Relaxed structures: amorphous Ge7Se73S20

A learned potential made each cell by melting and quenching, and DFT then relaxed it at 0 K.

A cell of the glass, with its volume free (7 Ge, 20 S and 73 Se atoms), relaxed in r2SCAN+rVV10:
100
Lattice="14.4316 0 0 0 14.4316 0 0 0 14.4316" pbc="T T T"
Se 4.243 11.27 0.048
Se 10.145 11.508 0.129
S 9.599 13.662 0.153
Se 3.081 5.178 0.383
Se 0.386 13.769 0.394
Ge 11.388 0.527 0.593
Se 10.298 2.67 0.575
S 13.171 5.392 0.69
Se 9.545 6.597 0.659
Se 1.145 10.631 0.696
Se 1.938 8.398 0.931
Se 13.249 10.459 0.914
Se 8.816 8.742 1.383
S 5.649 2.492 1.495
Ge 12.001 3.795 1.784
Se 5.831 6.075 1.823
Se 7.14 4.017 1.937
Se 2.102 3.979 2.138
Se 12.948 7.168 2.052
Se 6.9 12.549 2.082
Se 13.731 2.21 2.26
Se 4.817 11.462 2.31
Se 12.37 0.329 2.736
Se 2.962 8.407 3.046
Se 4.721 1.462 3.243
Se 6.671 7.61 3.295
Se 13.127 10.235 3.329
S 11.078 4.825 3.586
Se 9.663 9.043 3.589
Se 10.951 11.005 3.637
Ge 6.396 14.241 3.667
S 8.383 0.785 3.911
Se 1.135 13.195 4.007
Se 12.915 5.984 4.063
Se 2.715 5.071 4.156
Se 1.576 7.098 4.423
S 2.104 11.322 4.413
S 1.941 2.121 5.044
Se 11.033 2.304 5.333
Se 5.273 7.42 5.319
Se 7.923 4.686 5.531
Se 2.372 0.064 5.635
Se 14.216 2.541 5.578
Se 5.667 13.176 5.696
Ge 8.806 0.018 5.989
Se 9.233 6.579 5.984
Se 0.874 10.36 6.076
Se 11.136 0.111 6.29
Se 7.809 12.326 6.272
S 6.275 9.02 6.439
Ge 9.295 3.206 6.768
Se 11.496 11.365 6.905
Se 11.041 9.109 7.232
S 4.883 3.265 7.264
Se 3.788 5.1 7.332
Se 2.463 9.2 7.301
S 7.945 1.546 7.408
Ge 7.781 7.744 7.495
Se 14.152 2.091 7.863
Se 3.547 1.605 8.171
Se 10.291 4.344 8.598
S 3.486 10.702 8.608
S 6.781 6.069 8.716
Se 5.067 0.01 8.768
Se 9.248 9.065 8.844
S 4.809 6.405 8.933
Se 1.276 13.392 8.853
Se 0.593 3.948 9.072
Se 12.352 11.427 9.24
Se 12.623 6.852 9.437
Se 11.075 2.27 9.482
Se 14.262 8.439 10.035
Se 12.076 13.571 9.992
Se 8.484 13.843 9.989
Se 2.104 11.448 10.096
Se 13.434 4.917 10.483
Se 14.39 14.291 10.472
S 6.95 3.002 10.705
Se 3.575 3.976 10.969
Se 7.102 8.356 11.148
S 4.952 14.309 11.076
S 5.457 12.399 11.24
Ge 8.403 1.389 11.338
S 10.457 2.308 11.583
Se 7.743 12.387 11.634
Se 8.257 6.297 11.68
Se 1.927 2.723 11.869
S 2.959 6.138 11.854
S 13.845 8.921 12.148
Se 13.085 10.996 12.249
Se 10.685 10.952 12.362
Se 7.012 3.496 12.908
Se 10.16 6.865 12.859
S 1.548 5.763 13.152
Se 7.036 9.499 13.155
Se 13.051 0.093 13.371
Se 7.386 1.168 13.484
Se 2.295 14.098 13.56
Se 2.871 1.917 13.931
Se 4.807 9.06 13.992

A cell of the glass, with its volume free (7 Ge, 20 S and 73 Se atoms), relaxed in r2SCAN+rVV10:
100
Lattice="14.4445 0 0 0 14.4445 0 0 0 14.4445" pbc="T T T"
Se 8.781 1.17 0.428
S 5.754 7.404 0.48
Se 9.436 6.213 0.595
Se 11.601 9.113 0.745
Se 5.099 9.447 0.734
Se 1.187 6.109 0.769
Se 11.197 12.893 1.326
Se 9.422 8.393 1.377
Se 13.435 13.744 1.398
Se 6.857 3.304 1.836
S 2.816 5.201 1.848
S 0.142 11.962 1.839
Se 7.856 12.439 1.876
Se 12.926 7.804 2.158
Se 11.388 5.44 2.334
Se 10.652 3.126 2.355
Se 14.311 3.452 2.434
S 1.981 3.378 2.699
Se 5.813 12.11 2.911
S 11.376 11.479 3.021
Se 3.318 0.036 3.171
Se 2.526 9.978 3.202
S 5.292 3.422 3.408
Ge 8.593 3.328 3.465
S 5.344 14.119 3.832
Se 13.43 5.098 3.903
Se 5.168 7.29 3.967
Se 1.308 8.222 4.154
Se 13.523 8.902 4.227
Se 11.851 0.459 4.488
S 8.316 5.3 4.506
Ge 6.082 5.144 4.676
Ge 11.013 12.752 4.812
Se 2.042 13.365 4.879
Se 9.981 8.524 4.96
Se 3.177 11.342 5.028
Se 8.185 1.636 5.131
S 8.84 12.302 5.439
Se 1.674 5.012 5.865
Ge 10.377 1.563 6.019
Se 3.423 3.447 6.033
Se 4.537 8.247 5.954
Ge 9.926 10.524 6.245
Se 11.356 3.703 6.351
S 6.327 9.581 6.544
S 11.932 11.465 6.46
S 13.429 2.81 6.563
Se 11.345 7.614 6.653
Se 5.378 4.465 6.86
Se 0.189 4.349 7.576
Se 1.013 11.856 7.812
Se 10.132 0.101 7.892
Se 1.651 8.321 7.941
Se 14.324 9.756 7.922
Se 5.439 10.639 8.171
Se 9.838 7.585 8.448
Se 9.104 9.908 8.495
Se 13.816 0.54 8.585
Se 8.407 3.375 8.582
Se 6.803 14.166 8.796
S 6.006 7.222 8.977
Se 3.83 6.263 9.315
Se 11.676 0.968 9.436
Se 10.377 11.755 9.536
Ge 6.783 1.956 9.66
Se 0.274 13.071 9.67
Se 4.56 2.801 9.883
Se 5.979 9.032 10.029
Se 3.486 13.555 10.102
Se 2.66 8.001 10.161
Se 8.516 4.953 10.292
Se 12.641 4.841 10.521
S 5.68 13.456 10.533
Se 0.154 6.087 10.644
Se 12.051 8.725 10.964
Se 3.135 11.403 10.981
Se 8.909 12.237 11.219
Se 13.179 10.473 11.822
S 7.271 1.972 11.856
S 1.549 4.821 11.89
Ge 5.502 3.381 12.015
Se 9.743 8.722 11.985
Se 9.789 3.935 12.072
Se 6.183 5.659 12.075
Se 13.71 1.906 12.17
Se 11.29 5.653 12.408
S 0.553 0.133 12.608
Se 9.646 10.753 12.994
S 3.979 11.848 13.021
Se 10.618 0.475 13.447
Se 4.399 6.439 13.429
Se 5.889 10.837 13.356
Se 0.085 9.404 13.536
Se 3.879 0.76 13.702
S 0.621 4.578 13.674
Se 4.134 3.127 13.928
Se 12.252 2.158 13.974
S 1.763 0.463 14.226
Se 1.158 11.239 14.431
Se 7.459 13.749 14.354

A cell of the glass, with its volume free (7 Ge, 20 S and 73 Se atoms), relaxed in r2SCAN+rVV10:
100
Lattice="14.4357 0 0 0 14.4357 0 0 0 14.4357" pbc="T T T"
Se 1.607 3.609 0
Se 1.409 14.01 0.218
Se 6.771 2.268 0.602
Se 11.138 2.674 0.676
Se 4.15 12.567 0.96
Ge 7.375 11.037 1.225
S 5.476 5.715 1.293
Se 3.853 8.913 1.616
S 2.527 3.127 1.922
Se 14.057 6.95 1.887
Se 9.009 5.309 2.223
Se 9.141 0.574 2.42
Se 5.689 7.543 2.435
Se 13.879 1.645 2.47
Se 10.676 6.871 2.462
Se 8.53 9.374 2.504
Ge 0.812 14.147 2.527
Se 5.898 12.344 2.593
Se 14.098 9.088 2.867
Se 10.54 10.564 2.865
Se 12.627 5.685 3.213
S 3.011 10.089 3.262
Se 10.959 14.017 3.484
Se 1.351 3.986 3.586
Se 14.002 12.387 3.581
Se 2.65 5.999 3.755
Se 2.81 14.244 3.83
Se 5.73 1.231 3.947
Se 5.051 3.484 4.03
Se 12.338 1.354 4.222
S 1.454 9.137 4.18
Se 8.016 1.196 4.448
Se 8.544 4.873 4.514
Se 10.878 10.635 5.189
S 8.15 6.883 5.326
Se 7.634 12.334 5.304
Se 11.555 8.413 5.643
Se 1.62 0.483 5.75
Ge 0.32 12.921 5.791
Se 2.897 6.379 6.025
S 5.656 13.164 6.065
Se 5.615 4.241 6.159
Se 7.422 10.158 6.334
Se 1.658 11.124 6.645
S 5.271 10.181 6.712
Se 0.808 7.201 6.823
Se 9.746 7.428 6.751
Se 11.069 1.878 7.171
S 13.084 13.383 7.234
Se 9.258 3.276 7.366
Se 14.293 5.204 7.584
Se 3.88 3.674 7.659
S 5.277 12.026 7.678
Se 10.074 14.103 7.761
Se 12.733 11.238 7.934
Se 7.956 0.275 8.354
S 1.838 11.975 8.697
Se 10.669 11.137 8.97
S 5.056 2.422 9.104
Se 5.036 6.69 9.294
Se 1.201 4.666 9.424
Se 3.923 0.62 9.563
Se 11.456 7.309 9.701
Ge 9.252 3.247 9.752
Se 6.695 8.177 9.924
Se 0.668 10.533 9.883
Se 8.18 1.234 10.513
S 11.368 3.484 10.468
Se 8.383 5.321 10.522
Se 5.559 10.247 10.454
Se 7.517 11.509 10.564
Se 0.355 1.394 10.683
Se 2.27 9.086 10.805
S 12.78 8.44 11.023
Ge 10.684 5.522 11.127
S 4.004 6.14 11.199
Se 11.083 11.938 11.176
Se 2.586 1.454 11.355
Se 14.369 4.785 11.428
S 14.002 14.086 11.841
Ge 11.396 9.786 12.188
Se 5.293 4.737 12.311
S 9.42 8.82 12.488
Ge 8.154 10.697 12.735
Se 2.784 10.205 12.813
Se 0.374 6.601 12.854
S 8.159 2.913 13.435
Se 10.978 6.013 13.446
Se 9.916 1.568 13.46
Se 5.114 13.633 13.55
S 13.819 0.266 13.75
Se 6.584 6.014 13.768
Se 4.844 1.485 13.937
Se 6.207 9.984 13.863
Se 12.459 4.268 14.004
Se 2.29 5.855 13.998
Se 14.008 11.275 14.164
S 1.242 9.76 14.298
S 12.224 9.989 14.256
Se 8.963 12.262 14.34

A cell of the glass, with its volume free (7 Ge, 20 S and 73 Se atoms), relaxed in r2SCAN+rVV10:
100
Lattice="14.4018 0 0 0 14.4018 0 0 0 14.4018" pbc="T T T"
Se 5.01 6.465 0.704
Se 14.314 9.651 0.917
Se 5.182 1.39 1.003
Se 8.843 7.628 0.978
Se 9.004 5.21 1.265
Se 11.023 8.256 1.337
Se 5.252 10.677 1.302
S 0.367 0.643 1.375
Se 9.172 0.138 1.574
Se 2.837 6.842 1.736
Se 0.32 7.568 1.749
S 12.802 0.92 1.855
S 0.179 4.043 2.218
Se 6.89 12.009 2.267
Se 9.427 2.312 2.366
S 0.615 11.127 2.425
Se 12.635 4.982 2.68
Se 4.216 0.329 2.922
Se 7.302 2.697 3.316
Se 8.482 10.583 3.259
Se 11.421 12.31 3.375
Se 3.266 8.363 3.614
Se 12.446 -0.001 3.816
Se 1.584 4.528 3.839
Se 10.81 8.186 3.773
Se 5.551 8.428 3.863
Ge 13.325 11.018 3.963
Se 11.65 3.884 4.506
Se 12.932 8.72 4.543
Se 3.913 1.891 4.646
S 3.263 11.56 4.551
Se 7.151 0.77 4.682
Se 1.599 13.066 4.764
Se 1.673 2.485 5.009
Se 8.081 5.826 5.344
S 8.026 10.143 5.399
Se 5.038 12.444 5.373
S 9.076 0.861 5.753
Ge 6.056 7.021 5.78
Se 14.372 11.865 5.928
S 4.424 5.523 6.073
Se 12.076 5.517 6.19
Se 1.003 6.519 6.612
Se 9.003 11.528 6.752
Se 9.028 2.612 7.059
Se 12.282 0.885 7.331
S 7.331 12.945 7.33
Se 9.161 6.146 7.471
Se 0.137 0.396 7.63
Ge 3.138 6.537 7.61
Se 5.588 11.684 7.645
S 13.212 4.591 7.843
Se 6.424 8.222 7.845
Se 4.407 1.346 8.091
Se 3.51 8.835 8.249
S 1.324 9.486 8.152
Se 0.196 7.666 8.541
S 11.055 14.004 8.629
Se 5.886 2.983 8.929
Se 7.314 6.293 8.874
Se 7.995 1.949 9.076
Se 11.83 3.566 9.237
Se 0.919 2.016 9.252
S 3.28 5.039 9.304
Se 2.851 0.859 9.818
Se 9.17 9.707 9.839
S 12.881 12.032 10.132
Se 10.7 5.277 10.385
Se 7.173 10.721 10.378
Se 10.975 0.739 10.714
Se 5.187 13.262 10.902
Se 7.497 13.066 10.986
Ge 3.548 5.777 11.405
S 5.226 7.296 11.429
Se 2.934 9.71 11.447
Se 13.998 10.779 11.54
Se 1.8 11.715 11.568
Ge 12.54 13.658 11.693
Se 9.424 8.416 11.845
Se 12.905 7.668 11.962
Se 0.283 0.215 12.243
Se 8.051 3.65 12.27
S 4.188 3.8 12.34
Se 11.917 5.604 12.379
Se 1.509 6.409 12.503
Se 7.396 1.439 12.643
Se 0.769 4.167 12.625
S 11.295 9.074 12.715
S 9.67 12.742 13.134
S 11.124 1.829 13.174
Se 4.573 12.866 13.159
Ge 4.977 8.188 13.473
Ge 9.447 0.569 13.645
S 2.928 9.083 13.633
Se 6.459 10.014 13.714
Se 3.719 0.582 13.75
Se 11.8 12.656 13.754
Se 2.632 3.561 13.904
Se 7.217 4.569 14.313
Se 0.497 13.421 14.289

A cell of the glass, with its volume free (7 Ge, 20 S and 73 Se atoms), relaxed in r2SCAN+rVV10:
100
Lattice="14.4634 0 0 0 14.4634 0 0 0 14.4634" pbc="T T T"
Se 4.038 10.575 0.124
S 5.072 6.106 0.201
Se 9.037 7.127 0.263
S 9.588 12.355 0.279
Se 2.732 3.433 0.432
Se 13.134 11.637 0.501
S 2.284 0.183 0.666
S 5.975 4.349 0.67
Se 13.67 4.243 0.784
Se 2.977 5.831 0.897
Se 0.132 0.637 1.147
Se 8.287 10.777 1.15
S 5.99 13.99 1.23
Se 13.316 9.506 1.413
Se 2.151 11.212 1.404
Se 11.909 2.718 1.49
Se 7.828 0.68 1.581
Se 11.329 12.718 1.568
Se 1.033 9.5 2.524
Se 5.696 12.402 2.731
Se 0.072 4.824 2.815
Se 6.621 7.53 2.876
Se 13.145 6.862 3.085
Se 7.338 2.304 3.216
Se 10.068 5.944 3.232
Se 0.071 0.506 3.485
Se 7.644 5.648 3.6
Se 3.906 13.576 3.829
Se 2.472 2.543 3.914
Se 0.576 12.743 4.013
Se 4.226 9.713 4.15
Se 4.163 4.093 4.307
Se 3.017 6.147 4.302
S 10.675 4.241 4.523
Se 12.883 11.865 4.537
Se 7.111 9.257 4.599
Se 9.616 9.078 4.775
Se 9.712 11.398 4.926
Se 8.539 1.483 5.043
Se 12.765 7.247 5.343
S 7.117 0.048 5.942
Se 14.423 8.796 6.032
Se 1.835 1.687 6.094
Se 4.127 13.259 6.092
Ge 4.29 8.748 6.227
S 9.865 4.397 6.379
Se 2.875 6.851 6.548
Se 6.626 8.103 6.575
Se 13.301 10.783 6.563
Se 11.972 1.6 6.786
S 2.63 11.723 6.791
Se 0.095 4.698 6.939
Se 6.317 4.491 6.956
S 9.825 11.953 7.053
S 1.83 3.398 7.405
Se 7.713 12.071 7.736
Ge 6.563 0.966 7.938
Se 5.023 2.772 7.926
Se 11.184 5.309 7.914
Ge 12.775 3.518 7.953
Se 3.796 10.315 7.991
Se 0.063 13.7 8.387
Se 7.765 5.311 8.599
Ge 12.663 0.637 8.843
S 8.461 1.528 8.999
Se 3.425 0.16 9.078
Se 11.448 9.035 9.133
S 5.494 13.853 9.173
Se 0.94 8.358 9.327
Se 7.47 10.416 9.366
Se 6.461 6.824 9.845
S 13.296 2.534 9.894
S 3.553 4.873 10.108
Se 14.174 11.999 10.054
Se 11.057 13.858 10.08
Ge 13.285 8.181 10.341
Se 9.757 7.951 10.434
S 3.146 1.508 10.85
S 12.931 6.027 10.88
Se 7.455 1.841 10.955
Se 5.414 5.274 11.26
Se 8.434 11.303 11.316
Ge 1.882 7.619 11.398
Se 1.905 5.232 11.499
Se 12.798 13.194 11.515
Se 9.551 4.435 11.651
Se 4.126 8.398 11.66
Se 1.323 0.744 11.758
Ge 10.932 6.387 11.815
S 13.453 9.464 12.169
S 8.158 0.256 12.308
Se 3.66 10.615 12.261
Se 6.971 12.853 12.309
Se 0.532 8.304 13.265
Se 1.942 13.512 13.275
Se 4.731 3.077 13.763
Se 9.274 3.664 13.826
Se 8.114 9.125 13.949
S 10.913 2.158 14.13
Se 11.281 7.096 14.056

A cell of the glass, with its volume free (7 Ge, 20 S and 73 Se atoms), relaxed in r2SCAN+rVV10:
100
Lattice="14.4637 0 0 0 14.4637 0 0 0 14.4637" pbc="T T T"
S 12.1 2.512 0.027
Se 14.001 13.994 0.031
Se 11.551 7.342 0.117
Ge 13.418 11.722 0.507
Se 7.793 7.865 0.649
Se 6.706 1.189 0.935
Se 9.771 8.661 1.195
Se 8.771 1.434 1.842
S 3.961 10.277 1.775
Se 11.68 3.683 1.86
Se 5.377 3.806 1.933
Ge 1.731 10.128 1.887
S 1.521 1.432 2.43
Se 3.796 5.376 2.459
Se 5.135 7.309 2.602
S 7.469 12.7 2.648
S 13.646 3.91 2.791
Se 1.474 7.943 2.847
Se 13.207 11.592 2.877
Se 5.33 13.424 2.862
Se 8.415 5.791 3.102
Se 13.627 7.504 3.074
Se 1.066 12.023 3.183
Se 14.07 1.839 3.503
Se 10.134 7.175 3.519
Se 4.321 11.45 3.638
Se 8.692 14.18 3.621
Se 2.845 0.743 4.016
Se 5.976 2.786 4.1
Se 6.583 6.724 4.348
Se 9.999 11.293 5.048
Se 3.873 2.611 5.052
S 13.42 6.867 5.169
Se 8.167 9.941 5.239
Se 11.622 2.864 5.686
S 2.026 6.085 5.927
Se 4.385 8.694 5.855
S 1.013 9.739 5.875
Se 11.31 0.586 6.155
Se 6.688 11.607 6.17
Se 13.751 3.501 6.423
Se 12.172 8.199 6.436
Se 8.093 2.408 6.457
Se 1.1 13.137 6.644
Se 3.424 13.149 6.724
Ge 2.264 8.15 6.779
Se 3.651 5.263 7.242
Ge 13.783 9.746 7.316
S 12.846 11.805 7.305
Se 10.7 11.412 7.365
Ge 5.282 10.18 7.464
Se 9.674 0.559 7.886
Se 9.343 7.317 7.922
Se 0.578 0.572 7.967
Se 7.999 4.08 7.987
S 2.68 3.497 8.152
Se 6.909 7.015 8.153
Se 13.322 4.737 8.386
Se 3.797 11.687 8.555
Se 5.825 3.571 8.978
Se 1.907 7.919 9.127
S 7.718 12.135 9.194
Se 6.193 8.9 9.276
Se 9.751 8.974 9.448
Se 0.378 9.681 9.46
Se 6.269 13.759 9.478
S 11.147 0.034 9.656
Se 1.71 0.069 9.937
S 14.224 3.466 9.926
Se 7.78 1.029 10.142
Se 1.876 4.109 10.124
Se 5.612 4.829 10.902
Se 0.394 12.88 10.957
Ge 9.501 14.084 11.092
S 12.83 6.63 11.169
Se 8.567 11.891 11.231
Se 9.267 7.958 11.556
Se 9.975 3.59 11.665
Se 12.388 10.251 11.912
Se 0.273 7.032 12.218
Se 4.097 11.89 12.181
Ge 11.502 8.057 12.317
Se 13.283 14.024 12.255
Se 3.175 1.71 12.638
Se 4.679 8.421 12.614
Se 6.472 3.59 12.767
Se 12.011 3.892 12.763
S 5.548 10.424 13.011
S 10.069 0.272 13.153
Se 8.46 4.677 13.2
Se 1.041 2.396 13.296
Se 11.387 11.194 13.81
S 7.021 13.897 13.84
Se 2.875 12.881 13.919
S 0.137 5.835 14.121
Se 1.815 4.479 14.221
Se 3.168 7.837 14.233
Se 0.619 10.169 14.248
S 8.896 13.37 14.187
S 3.825 0.389 14.29
